Relaxed surfaces of MnVLiO4 (Cmcm)

Miller indices refer to the conventional cell with roughly a = 5.8 Å, b = 8.7 Å, c = 6.3 Å. A slab's termination, or an adsorbate's site, needn't be the most stable one. Unless it was free, the lattice is the bulk crystal's, which may come from another functional.

A (010) slab with O added as an adsorbate (Li4Mn4O17V4, net moment 2 μB), relaxed in r2SCAN+U with the first 10 atoms held:
29
Lattice="5.781 0 0 0 6.3019 0 0 0 23.3395" pbc="T T F"
O 2.896 0.209 6.035
O 2.903 2.943 6.034
Li 3.071 4.727 6.425
V 2.885 1.576 6.947
O 1.457 1.579 8.071
O 4.299 1.575 8.085
O 4.294 4.727 8.293
Mn 5.767 0.061 8.419
Mn 5.765 3.093 8.42
O 1.411 4.729 8.369
V 2.872 4.735 9.345
Li 2.877 1.631 9.605
O 2.897 6.132 10.299
O 2.879 3.422 10.408
O 5.777 2.946 10.459
O 0.005 0.212 10.554
Li 0.019 4.694 11.19
V 0.016 1.625 11.483
O 1.564 1.702 12.321
O 4.259 1.69 12.357
Mn 2.882 6.236 12.386
Mn 2.884 3.155 12.651
O 1.48 4.592 12.737
O 4.288 4.565 12.655
V 5.727 4.77 13.811
O 3 2.797 14.263
O 5.566 0 14.403
Li 4.751 1.892 14.655
O 5.666 3.611 14.934

A (010) slab with O added as an adsorbate (Li4Mn4O17V4), relaxed in r2SCAN+U with the first 10 atoms held:
29
Lattice="5.781 0 0 0 6.3019 0 0 0 23.3395" pbc="T T F"
O 2.896 0.209 6.035
O 2.903 2.943 6.034
Li 3.071 4.727 6.425
V 2.885 1.576 6.947
O 1.457 1.579 8.071
O 4.299 1.575 8.085
O 4.294 4.727 8.293
Mn 5.767 0.061 8.419
Mn 5.765 3.093 8.42
O 1.411 4.729 8.369
V 2.869 4.741 9.338
Li 2.891 1.627 9.584
O 2.92 6.13 10.275
O 2.846 3.416 10.438
O 0.069 0.209 10.477
O 5.719 2.968 10.48
Li 5.708 4.741 11.238
V 0.047 1.591 11.459
O 1.591 1.709 12.349
O 4.407 1.485 12.395
Mn 2.807 6.272 12.406
Mn 2.83 3.237 12.458
O 4.169 4.642 12.64
O 1.233 4.866 12.736
V 5.581 4.797 13.848
O 3.026 2.878 14.273
Li 4.776 1.753 14.645
O 5.359 6.195 14.682
O 5.611 3.461 14.79

A (010) slab with O added as an adsorbate (Li4Mn4O17V4, net moment 2 μB), relaxed in r2SCAN+U with the first 10 atoms held:
29
Lattice="5.781 0 0 0 6.3019 0 0 0 23.3395" pbc="T T F"
O 2.896 0.209 6.035
O 2.903 2.943 6.034
Li 3.071 4.727 6.425
V 2.885 1.576 6.947
O 1.457 1.579 8.071
O 4.299 1.575 8.085
O 4.294 4.727 8.293
Mn 5.767 0.061 8.419
Mn 5.765 3.093 8.42
O 1.411 4.729 8.369
V 2.872 4.742 9.341
Li 2.87 1.649 9.585
O 2.89 6.149 10.252
O 5.772 0.229 10.483
O 5.769 2.983 10.464
O 2.88 3.435 10.465
Li 0.026 4.749 11.204
V 0.024 1.616 11.456
O 1.534 1.644 12.325
O 4.339 1.629 12.415
Mn 2.889 6.295 12.367
Mn 2.898 3.254 12.513
O 4.355 4.765 12.6
O 1.414 4.775 12.694
V 5.728 4.841 13.794
O 3.024 3.035 14.234
Li 4.928 1.777 14.553
O 5.607 6.271 14.599
O 5.644 3.518 14.76
